Relaxed structures from a DFT study of these cases:
- Al on Ga's site with added H near the interface of amorphous Al2O3 on amorphous InGaZnO4
- Al on Ga's site near the interface of amorphous Al2O3 on amorphous InGaZnO4

They can include metastable forms and reference structures, such as a clean host or a free molecule. Learned potentials proposed many of the starting structures, and made any amorphous part.

A periodic cell (Al52Ga20HIn20O158Zn20, charge -1), relaxed in r2SCAN:
271
Lattice="11 0 0 0 11 0 0 0 25.6374" pbc="T T T"
O 7.584 9.486 0.207
O 0.301 9.917 0.232
Ga 8.285 3.741 0.336
In 2.561 3.935 0.494
O 5.697 7.176 0.647
Zn 6.958 0.262 0.68
Zn 3.579 0.545 0.709
In 9.42 9.097 1.049
Ga 5.687 5.286 1.066
O 8.959 5.327 1.089
In 3.568 7.499 1.095
O 1.383 7.719 1.142
O 5.887 3.223 1.181
In 10.943 6.141 1.188
O 3.836 5.368 1.293
O 3.087 2.211 1.644
O 9.079 2.667 1.639
O 3.369 9.807 1.601
O 0.41 0.972 1.73
Zn 10.987 2.893 1.655
Zn 1.491 9.65 1.849
O 0.922 4.477 2.192
O 5.841 0.337 2.314
O 8.814 10.613 2.435
O 9.64 7.545 2.524
Ga 5.838 2.146 2.622
O 6.39 5.521 2.838
Zn 8.439 5.813 2.957
Ga 10.38 0.304 3.084
O 4.211 7.643 3.097
Ga 2.897 2.035 3.453
O 0.405 9.728 3.494
In 4.296 9.864 3.515
Zn 8.888 2.877 3.558
O 1.018 6.705 3.732
O 7.195 2.084 3.895
O 4.622 2.691 3.914
Zn 4.954 4.65 3.964
Ga 1.333 4.863 3.997
Ga 10.717 7.989 3.968
O 2.898 0.347 4.115
O 6.15 9.213 4.08
In 7.344 10.871 4.071
O 1.638 2.998 4.34
O 9.348 4.576 4.268
Zn 2.824 7.131 4.315
In 5.978 7.207 4.266
O 10.138 1.469 4.483
O 3.191 5.197 4.581
O 7.906 6.896 4.987
Zn 1.607 10.224 5.049
O 2.962 8.861 5.14
O 6.128 4.346 5.511
O 8.707 10.098 5.48
O 6.007 0.51 5.633
Ga 5.937 2.404 5.596
Zn 0.232 2.918 5.7
O 10.616 8.14 5.763
O 0.889 4.906 5.938
In 8.224 5.009 5.952
O 5.01 6.882 6.144
In 2.865 4.095 6.425
In 9.774 0.554 6.457
H 7.407 2.389 6.46
O 4.255 2.426 6.646
In 8.62 8.243 6.557
Zn 0.259 6.541 6.724
O 0.775 10.743 6.718
In 3.809 8.307 6.979
Zn 2.858 0.988 7.101
O 9.887 2.61 7.078
O 1.613 2.518 7.192
Zn 5.64 5.457 7.368
O 9.397 6.331 7.384
O 4.046 10.407 7.364
O 1.698 7.708 7.62
In 6.308 10.848 7.566
O 7.398 4.55 7.821
O 6.997 8.834 7.761
Ga 0.779 9.326 7.909
O 8.385 0.427 8.067
O 4.007 4.581 8.127
In 8.036 2.592 8.356
Ga 4.433 2.74 8.593
O 10.079 9.074 8.639
O 6.057 1.836 8.676
In 0.256 3.016 8.79
Zn 8.563 5.538 9.031
O 4.141 8.344 9.084
O 3.333 1.189 9.203
O 5.896 6.182 9.274
Ga 3.846 10.243 9.266
O 1.903 9.773 9.379
O 10.927 1.112 9.583
O 9.389 3.776 9.592
Zn 2.209 7.65 9.605
In 6.283 8.194 9.639
O 5.693 10.366 9.8
In 9.317 10.904 9.908
O 1.704 3.881 9.988
Ga 9.963 7.915 10.146
Zn 1.621 0.521 10.162
O 8.301 7.08 10.232
Ga 4.637 5.309 10.264
O 4.557 3.438 10.405
O 0.46 6.931 10.383
Zn 6.126 1.219 10.554
O 8.059 1.447 10.581
O 3.157 6.422 10.766
Ga 2.895 2.985 11.175
O 9.745 9.389 11.302
In 9.164 2.837 11.636
In 1.24 5.336 11.566
O 2.174 1.405 11.745
O 3.372 9.38 11.828
Zn 7.481 6.257 11.934
O 5.408 5.932 11.985
Ga 4.216 7.511 11.966
O 5.88 8.493 11.978
O 10.924 3.713 12.144
O 5.228 1.216 12.241
O 8.121 4.523 12.383
Zn 5.006 10.326 12.397
O 2.834 4.223 12.515
O 10.129 1.145 12.815
Ga 0.949 1.299 13.095
Ga 9.784 8.922 13.086
O 8.295 7.729 13.207
Ga 2.28 9.135 13.324
Zn 4.352 4.894 13.398
O 0.546 8.271 13.41
O 3.254 7.367 13.504
Ga 5.925 2.041 13.69
O 0.621 5.581 13.653
O 7.774 2.195 13.812
Ga 6.691 8.432 13.763
Al 10.987 3.985 13.889
O 1.512 10.764 13.939
O 5.864 3.848 14.005
Al 7.754 4.061 14.047
O 6.262 10.19 14.072
O 1.003 2.626 14.347
Al 0.663 6.97 14.635
O 9.482 9.922 14.578
In 9.297 1.056 14.79
O 9.472 3.872 14.834
O 7.462 5.577 15.032
O 3.11 9.241 15.107
O 5.738 7.612 15.222
O 4.131 5.702 15.337
Al 3.652 7.515 15.32
O 5.314 1.449 15.381
O 10.214 7.227 15.589
O 1.98 6.776 15.747
Al 1.944 10.441 15.675
Al 6.19 10.931 15.672
Al 5.828 5.686 15.824
O 3.069 3.408 15.858
Al 8.656 6.475 16.032
Al 9.831 8.964 16.037
Al 1.39 2.541 16.11
Al 2.483 5.064 16.116
O 7.834 0.287 16.234
O 2.233 1.012 16.316
O 10.527 1.881 16.426
Al 4.593 2.755 16.422
O 0.699 4.274 16.384
O 8.196 8.228 16.36
O 0.455 9.666 16.389
Al 9.841 3.582 16.672
O 5.745 4.095 16.774
O 5.534 9.755 16.798
Al 6.516 8.216 16.93
O 8.071 2.795 17.22
O 8.917 5.139 17.194
O 3.967 7.68 17.294
O 6.635 6.39 17.369
Al 7.283 4.306 17.62
O 2.722 10.168 17.698
Al 7.908 1.145 17.779
O 4.294 1.925 17.938
O 2.598 5.233 17.885
Al 4.193 9.324 17.852
O 1.53 2.547 18.113
Al 0.972 9.581 18.104
Al 2.628 1.052 18.163
Al 2.756 6.896 18.352
O 10.277 3.487 18.528
Al 1.126 4.33 18.497
O 1.38 7.947 18.571
O 10.188 9.087 18.593
O 6.491 0.532 18.651
Al 10.889 1.798 18.719
O 6.754 8.504 18.712
O 9.328 0.811 18.77
O 0.093 5.754 18.847
O 0.861 0.196 18.868
Al 7.2 6.785 19.143
Al 9.453 5.037 19.224
O 7.462 4.727 19.33
Al 10.69 7.429 19.28
O 8.933 6.825 19.354
Al 5.12 1.504 19.48
O 4.557 9.345 19.637
Al 9.485 10.3 19.677
Al 6.388 9.966 19.795
O 3.34 0.877 19.901
O 3.463 6.767 19.969
O 1.838 4.274 20.306
O 5.949 6.386 20.346
O 0.435 1.903 20.502
O 5.993 2.794 20.456
O 7.994 10.178 20.524
Al 0.976 0.189 20.754
Al 6.152 4.619 20.781
Al 4.852 7.762 20.761
O 5.572 0.345 20.885
O 2.065 9.746 20.856
O 9.778 4.704 20.954
Al 2.939 5.467 21.033
O 0.118 7.458 21.005
Al 3.758 10.458 20.964
O 10.44 10.369 21.114
Al 1.308 3.034 21.456
O 6.212 8.77 21.464
O 4.37 4.563 21.612
Al 6.6 1.653 21.826
Al 0.073 5.772 21.823
Al 1.671 8.163 21.782
O 3.627 8.271 22.023
Al 7.593 9.614 22.15
O 1.848 6.281 22.164
O 8.268 2.337 22.253
O 7.189 4.857 22.294
Al 8.869 4.196 22.395
O 2.693 2.462 22.485
O 1.018 0.437 22.567
O 0.465 3.995 22.647
O 3.874 10.941 22.768
Al 4.144 3.375 22.913
Al 10.614 10.231 22.899
O 6.983 0.098 23.014
O 9.06 9.073 23.007
O 5.617 2.411 23.124
O 9.793 5.939 23.098
Al 2.482 0.87 23.322
O 0.765 8.834 23.284
O 5.024 6.429 23.576
Al 4.147 7.9 23.647
Al 6.579 5.756 23.706
Al 9.28 7.457 23.776
Al 5.351 10.822 23.755
Al 8.722 1.734 23.876
O 10.005 0.534 24.197
O 9.318 3.546 24.201
O 7.578 7.16 24.198
Al 0.098 3.954 24.337
O 5.363 9.116 24.258
O 4.058 3.473 24.682
O 2.831 8.034 24.776
O 2.173 0.564 24.986
Al 5.718 2.649 25.023
Al 1.049 8.384 25.025
O 6.687 4.596 25.08
O 5.204 0.819 25.223
O 7.517 1.957 25.18
O 0.989 5.165 25.225
O 10.265 7.666 25.239
Al 6.564 8.221 25.215
O 0.585 2.591 25.347
Al 0.462 0.753 25.51

A periodic cell (Al52Ga20HIn20O158Zn20, charge -1), relaxed in r2SCAN:
271
Lattice="11 0 0 0 11 0 0 0 25.6374" pbc="T T T"
O 7.569 9.48 0.183
O 0.285 9.906 0.189
Ga 8.306 3.766 0.286
In 2.563 3.926 0.485
O 5.702 7.158 0.627
Zn 6.962 0.257 0.692
Zn 3.577 0.545 0.707
In 9.407 9.074 1.014
Ga 5.674 5.279 1.08
O 8.964 5.339 1.072
In 3.566 7.498 1.063
O 1.379 7.717 1.109
O 5.804 3.236 1.157
In 10.957 6.13 1.198
O 3.82 5.378 1.275
O 3.335 9.778 1.542
O 9.096 2.667 1.553
Zn 10.99 2.869 1.612
O 0.405 0.95 1.687
O 3.066 2.205 1.666
Zn 1.46 9.652 1.82
O 0.948 4.422 2.171
O 5.745 0.306 2.283
O 8.763 10.601 2.379
O 9.612 7.538 2.508
Ga 5.754 2.127 2.566
O 6.383 5.528 2.863
Zn 8.431 5.811 2.948
Ga 10.345 0.279 3.015
O 4.28 7.644 3.062
Ga 2.794 2.026 3.467
Zn 8.849 2.89 3.464
O 0.376 9.724 3.454
In 4.211 9.84 3.456
O 1.031 6.686 3.601
O 7.179 2.059 3.717
O 4.563 2.661 3.914
Ga 10.738 7.969 3.919
Zn 5.001 4.676 4.014
Ga 1.325 4.859 3.961
O 2.834 0.328 4.087
In 7.319 10.93 4.053
O 9.369 4.568 4.203
Zn 2.846 7.091 4.234
In 6.018 7.298 4.296
O 6.033 9.35 4.259
O 10.079 1.472 4.365
O 1.598 3.001 4.445
O 3.197 5.17 4.541
O 2.892 8.824 5.031
O 7.884 6.833 5.064
Zn 1.552 10.219 5.098
O 8.604 10.045 5.476
Ga 5.586 2.405 5.571
O 6.148 4.174 5.564
Zn 0.022 3.108 5.707
O 10.637 8.122 5.699
O 6.529 0.909 5.888
O 0.857 5.007 5.874
In 8.319 4.882 5.983
O 5.003 6.834 6.117
In 9.62 0.638 6.301
In 2.75 4.12 6.409
O 3.99 2.313 6.622
In 8.709 8.2 6.577
O 9.375 2.806 6.696
O 0.55 10.847 6.654
Zn 0.329 6.636 6.783
H 5.253 9.708 6.792
In 3.837 8.385 6.879
Zn 2.421 1.116 7.205
O 1.299 2.707 7.276
Zn 5.638 5.46 7.386
O 9.464 6.278 7.38
O 2.926 10.287 7.429
O 1.726 7.757 7.645
In 6.496 10.762 7.622
O 7.38 4.541 7.843
O 4 4.527 8.026
Ga 1.024 9.522 7.951
O 8.479 0.539 8.066
O 7.426 8.874 8.094
In 8.055 2.625 8.448
O 6.068 1.909 8.582
Ga 4.398 2.741 8.57
O 10.271 9.133 8.672
Zn 8.554 5.587 9.014
O 4.163 8.401 9.011
In 0.302 3.146 9.05
O 3.287 1.266 9.204
Ga 3.723 10.268 9.196
O 5.916 6.202 9.289
O 9.414 3.804 9.61
Zn 2.262 7.627 9.589
O 10.965 1.205 9.701
In 6.263 8.223 9.675
O 1.863 9.751 9.69
O 5.582 10.459 9.683
In 9.408 10.87 9.843
O 1.85 3.96 10.076
Ga 10.064 7.936 10.129
Zn 1.63 0.534 10.321
O 8.424 7.044 10.28
O 4.633 3.47 10.4
Ga 4.753 5.334 10.385
O 0.535 6.907 10.406
Zn 6.12 1.244 10.488
O 8.08 1.425 10.553
O 3.26 6.465 10.795
Ga 3.009 3.015 11.246
O 9.782 9.397 11.311
In 1.333 5.387 11.637
In 9.176 2.774 11.694
O 2.262 1.456 11.835
O 5.932 8.557 11.935
O 3.43 9.394 11.928
Zn 7.628 6.267 11.955
Ga 4.265 7.565 12.006
O 10.951 3.716 12.117
O 5.506 5.987 12.056
O 5.271 1.258 12.215
O 8.157 4.495 12.396
Zn 5.02 10.381 12.429
O 2.921 4.263 12.574
O 10.179 1.153 12.856
Ga 1 1.312 13.149
Ga 9.82 8.939 13.085
O 8.332 7.742 13.23
O 0.572 8.262 13.441
Ga 2.295 9.127 13.364
Zn 4.418 4.964 13.456
O 3.292 7.337 13.53
Ga 5.958 2.056 13.684
O 0.631 5.579 13.679
O 7.811 2.188 13.803
Ga 6.723 8.447 13.75
Al 10.993 3.981 13.866
O 5.906 3.855 14.03
O 1.529 10.762 13.971
Al 7.784 4.065 14.064
O 6.28 10.202 14.069
O 1.032 2.661 14.367
O 9.509 9.923 14.587
Al 0.675 6.965 14.67
In 9.323 1.05 14.816
O 9.499 3.863 14.842
O 7.497 5.585 15.04
O 3.128 9.233 15.129
O 5.768 7.625 15.214
Al 3.681 7.514 15.34
O 5.337 1.458 15.371
O 4.168 5.708 15.38
O 10.233 7.223 15.627
Al 1.971 10.439 15.706
Al 6.205 10.938 15.671
Al 5.869 5.69 15.842
O 2.006 6.771 15.763
O 3.095 3.415 15.87
Al 9.852 8.967 16.05
Al 1.416 2.551 16.128
Al 2.512 5.065 16.135
Al 8.666 6.485 16.065
O 7.849 0.282 16.237
O 2.259 1.021 16.319
O 10.556 1.881 16.437
Al 4.619 2.759 16.425
O 0.724 4.279 16.425
O 8.216 8.245 16.369
O 0.474 9.668 16.401
Al 9.87 3.582 16.679
O 5.774 4.096 16.787
O 5.545 9.764 16.794
Al 6.535 8.232 16.929
O 8.095 2.779 17.215
O 8.932 5.128 17.203
O 3.993 7.684 17.301
O 6.668 6.407 17.365
Al 7.31 4.282 17.632
O 2.735 10.168 17.691
Al 7.923 1.135 17.784
O 4.315 1.922 17.935
O 2.625 5.234 17.901
Al 4.21 9.33 17.854
O 1.551 2.546 18.124
Al 0.986 9.58 18.115
Al 2.645 1.055 18.167
Al 2.776 6.9 18.355
O 10.289 3.482 18.533
Al 1.14 4.333 18.491
O 1.395 7.945 18.572
O 10.201 9.084 18.591
O 6.504 0.528 18.651
Al 10.904 1.794 18.719
O 6.768 8.511 18.711
O 9.344 0.802 18.769
O 0.104 5.753 18.841
O 0.877 0.197 18.868
Al 7.213 6.79 19.14
Al 9.467 5.034 19.223
O 7.476 4.723 19.333
O 8.945 6.824 19.347
Al 10.702 7.425 19.275
Al 5.131 1.5 19.479
O 4.569 9.346 19.634
Al 9.492 10.293 19.677
Al 6.398 9.966 19.799
O 3.358 0.87 19.897
O 3.477 6.771 19.971
O 1.843 4.277 20.301
O 5.96 6.385 20.337
O 6 2.792 20.446
O 0.44 1.899 20.504
O 8.004 10.181 20.526
Al 0.981 0.187 20.756
Al 6.158 4.616 20.773
Al 4.865 7.76 20.758
O 2.068 9.745 20.843
O 5.586 0.343 20.884
O 9.789 4.697 20.948
Al 2.947 5.468 21.026
O 0.125 7.452 20.998
Al 3.764 10.447 20.964
O 10.448 10.362 21.11
Al 1.315 3.035 21.447
O 6.223 8.768 21.459
O 4.376 4.559 21.597
Al 6.603 1.653 21.819
Al 0.084 5.768 21.818
Al 1.676 8.162 21.771
O 3.636 8.289 22.007
O 8.267 2.334 22.24
O 1.861 6.286 22.157
Al 7.599 9.615 22.151
O 7.191 4.852 22.286
Al 8.87 4.192 22.382
O 2.698 2.452 22.466
O 1.023 0.428 22.568
O 0.485 4.005 22.637
O 3.881 10.941 22.761
Al 4.143 3.371 22.895
Al 10.615 10.223 22.894
O 6.989 0.098 23.017
O 9.064 9.067 23
O 5.616 2.413 23.111
O 9.795 5.931 23.084
Al 2.49 0.868 23.315
O 0.765 8.826 23.265
O 5.026 6.428 23.546
Al 4.147 7.897 23.628
Al 6.577 5.749 23.698
Al 9.28 7.447 23.761
Al 5.353 10.819 23.755
Al 8.704 1.721 23.866
O 9.996 0.531 24.177
O 9.323 3.541 24.177
O 7.577 7.154 24.179
O 5.357 9.11 24.247
Al 0.105 3.951 24.322
O 4.046 3.472 24.66
O 2.826 8.016 24.746
O 2.181 0.554 24.977
Al 5.71 2.65 25.008
Al 1.044 8.37 25.003
O 6.691 4.592 25.075
O 5.196 0.822 25.214
O 7.499 1.96 25.167
O 0.984 5.16 25.223
O 10.262 7.649 25.222
Al 6.559 8.21 25.195
O 0.603 2.579 25.307
Al 0.46 0.741 25.473

A periodic cell (Al52Ga20HIn20O158Zn20, charge -1), relaxed in r2SCAN:
271
Lattice="11 0 0 0 11 0 0 0 25.6374" pbc="T T T"
O 7.603 9.475 0.179
O 0.288 9.903 0.2
Ga 8.338 3.74 0.324
In 2.59 3.947 0.526
O 5.704 7.187 0.621
Zn 6.949 0.225 0.673
Zn 3.54 0.629 0.767
Ga 5.725 5.303 1.046
In 9.431 9.078 1.047
O 8.926 5.36 1.058
In 10.929 6.143 1.106
In 3.56 7.502 1.068
O 1.379 7.729 1.126
O 5.922 3.234 1.15
O 3.875 5.385 1.303
O 3.381 9.769 1.489
O 9.236 2.7 1.573
O 0.391 0.897 1.716
O 2.996 2.244 1.744
Zn 0.172 2.843 1.746
Zn 1.5 9.714 1.835
O 0.952 4.569 2.104
O 5.811 0.269 2.311
O 8.78 10.553 2.446
Ga 5.926 2.104 2.544
O 9.63 7.523 2.527
O 6.402 5.571 2.834
Zn 8.445 5.809 2.941
Ga 10.347 0.267 3.075
O 4.26 7.667 3.084
In 4.28 9.86 3.404
Zn 8.951 2.869 3.471
O 0.379 9.698 3.479
O 7.317 1.998 3.712
Ga 2.88 2.074 3.663
O 4.703 2.728 3.744
O 1.042 6.724 3.746
O 2.78 0.251 3.851
Zn 4.957 4.692 3.895
Ga 1.293 4.871 3.931
Ga 10.723 7.975 3.962
O 1.307 2.975 4.112
In 7.346 10.918 4.129
O 9.334 4.559 4.255
Zn 2.862 7.093 4.302
In 5.996 7.287 4.277
O 6.015 9.351 4.404
O 10.083 1.393 4.492
O 3.154 5.124 4.533
O 7.874 6.85 5.015
Zn 1.611 10.219 4.999
O 2.938 8.834 5.129
O 6.076 4.231 5.496
O 8.664 10.074 5.541
Ga 5.393 2.427 5.582
O 3.435 2.184 5.709
Zn 0.071 2.989 5.663
O 10.586 8.133 5.768
O 6.376 0.896 5.861
O 0.82 4.926 5.884
In 8.195 4.909 5.944
O 4.992 6.811 6.114
In 2.708 4.076 6.429
In 9.747 0.562 6.462
In 8.591 8.204 6.554
Zn 0.22 6.541 6.718
O 0.822 10.766 6.711
In 3.868 8.324 6.914
O 9.607 2.665 6.972
Zn 2.648 1.018 7.088
H 5.117 2.64 7.196
O 1.359 2.608 7.253
Zn 5.566 5.333 7.322
O 4.147 10.427 7.308
O 9.338 6.283 7.386
O 1.689 7.687 7.615
In 6.347 10.847 7.636
O 7.346 4.399 7.798
O 6.999 8.821 7.791
Ga 0.802 9.313 7.886
O 8.425 0.421 8.13
O 3.917 4.467 8.053
In 8.055 2.541 8.531
Ga 4.503 2.718 8.721
O 10.12 9.076 8.667
O 6.135 1.776 8.907
In 0.181 3.123 8.861
O 3.319 1.225 9.047
Zn 8.433 5.525 9.003
O 4.137 8.31 9.023
O 5.892 6.109 9.243
Ga 3.857 10.223 9.186
O 1.946 9.819 9.332
O 10.938 1.169 9.573
Zn 2.238 7.581 9.556
In 6.259 8.146 9.637
O 9.361 3.818 9.675
O 5.658 10.31 9.838
In 9.404 10.882 9.95
Zn 1.657 0.585 10.084
O 1.657 3.949 10.062
Ga 9.965 7.89 10.15
O 8.287 7.068 10.234
Ga 4.678 5.324 10.356
O 0.476 6.93 10.393
O 4.508 3.473 10.464
Zn 6.237 1.069 10.7
O 8.149 1.405 10.665
O 3.19 6.431 10.789
Ga 2.834 3.061 11.242
O 9.758 9.35 11.328
In 1.18 5.365 11.644
O 2.195 1.414 11.704
In 9.204 2.815 11.754
O 3.368 9.349 11.852
O 5.442 5.932 12.028
Zn 7.54 6.265 11.979
Ga 4.22 7.518 11.997
O 5.887 8.483 12.004
O 5.216 1.189 12.291
O 10.96 3.673 12.277
O 8.126 4.516 12.409
Zn 4.967 10.301 12.457
O 2.808 4.27 12.598
O 10.148 1.058 12.818
Ga 0.967 1.257 13.06
Ga 9.797 8.935 13.124
O 8.313 7.731 13.238
Ga 2.283 9.101 13.345
Zn 4.367 4.899 13.438
O 3.26 7.335 13.53
O 0.548 8.271 13.453
Ga 5.934 2.028 13.719
O 0.545 5.62 13.673
O 7.787 2.168 13.784
Ga 6.701 8.424 13.782
O 1.565 10.749 13.93
O 5.878 3.836 14.037
Al 0.073 3.98 14.065
Al 7.765 4.047 14.068
O 6.267 10.179 14.095
O 1.03 2.518 14.351
O 9.497 9.92 14.626
Al 0.65 6.982 14.688
In 9.326 1.056 14.805
O 9.453 3.779 14.854
O 7.487 5.568 15.048
O 3.14 9.225 15.12
O 5.748 7.594 15.236
Al 3.665 7.5 15.339
O 5.336 1.441 15.41
O 4.143 5.689 15.363
O 10.223 7.236 15.668
Al 1.978 10.435 15.67
Al 6.206 10.92 15.694
Al 5.846 5.674 15.833
O 1.993 6.77 15.764
O 3.095 3.397 15.856
Al 1.433 2.517 16.099
O 0.687 4.261 16.111
Al 2.474 5.044 16.1
Al 8.65 6.489 16.072
Al 9.842 8.977 16.105
O 7.849 0.296 16.242
O 2.276 0.996 16.328
Al 4.612 2.751 16.44
O 8.191 8.244 16.37
O 0.493 9.666 16.384
O 10.56 1.863 16.487
Al 9.844 3.566 16.674
O 5.763 4.09 16.792
O 5.543 9.742 16.809
Al 6.519 8.208 16.943
O 8.092 2.792 17.245
O 8.943 5.13 17.201
O 3.981 7.656 17.309
O 6.671 6.38 17.371
Al 7.301 4.305 17.632
O 2.748 10.156 17.71
Al 7.911 1.141 17.793
O 2.546 5.206 17.872
Al 4.207 9.302 17.866
O 4.308 1.93 17.956
O 1.558 2.578 18.077
Al 1.006 9.582 18.096
Al 2.649 1.049 18.168
Al 2.75 6.871 18.348
O 10.331 3.505 18.506
Al 10.9 1.785 18.649
Al 1.168 4.303 18.642
O 1.387 7.943 18.567
O 10.194 9.093 18.552
O 6.495 0.521 18.653
O 6.758 8.491 18.721
O 0.885 0.206 18.835
O 9.337 0.808 18.769
O 0.13 5.744 18.877
Al 9.473 5.039 19.217
Al 7.217 6.777 19.154
O 7.486 4.729 19.337
O 8.955 6.828 19.329
Al 10.708 7.431 19.273
Al 5.13 1.498 19.493
O 4.566 9.335 19.642
Al 9.49 10.296 19.668
Al 6.393 9.956 19.806
O 3.343 0.874 19.91
O 3.473 6.738 19.96
O 1.885 4.244 20.349
O 5.958 6.373 20.344
O 0.46 1.916 20.455
O 6.011 2.786 20.456
O 8.004 10.175 20.523
Al 0.994 0.202 20.728
Al 6.168 4.607 20.788
Al 4.862 7.752 20.756
O 2.067 9.747 20.838
O 5.579 0.337 20.887
O 9.794 4.699 20.939
O 0.12 7.469 20.999
Al 3.762 10.447 20.972
Al 2.965 5.466 21.066
O 10.462 10.372 21.088
Al 1.312 2.998 21.485
O 6.225 8.761 21.454
O 4.391 4.553 21.626
Al 6.614 1.645 21.835
Al 0.074 5.776 21.821
Al 1.671 8.172 21.776
O 3.63 8.277 22.002
O 1.846 6.285 22.156
Al 7.594 9.616 22.153
O 8.281 2.332 22.253
O 7.208 4.851 22.284
Al 8.894 4.199 22.395
O 1.028 0.467 22.539
O 2.705 2.462 22.511
O 0.451 3.981 22.637
O 3.876 10.94 22.77
Al 4.157 3.372 22.932
Al 10.624 10.244 22.88
O 6.976 0.094 23.015
O 9.073 9.083 22.986
O 5.628 2.404 23.127
O 9.78 5.946 23.068
Al 2.486 0.864 23.335
O 0.777 8.855 23.267
O 5.038 6.44 23.532
Al 4.154 7.905 23.63
Al 6.589 5.759 23.686
Al 9.28 7.465 23.75
Al 5.344 10.836 23.773
Al 8.74 1.74 23.878
O 10.018 0.535 24.171
O 9.344 3.543 24.193
O 7.579 7.173 24.162
O 5.363 9.122 24.244
Al 0.137 3.912 24.341
O 4.079 3.48 24.695
O 2.825 8.004 24.739
O 2.175 0.533 24.991
Al 5.747 2.659 25.019
Al 1.058 8.393 25.013
O 6.707 4.604 25.054
O 5.201 0.833 25.242
O 7.54 1.949 25.185
O 1.02 5.16 25.169
O 10.268 7.659 25.209
Al 6.57 8.225 25.189
O 0.622 2.564 25.345
Al 0.454 0.74 25.502
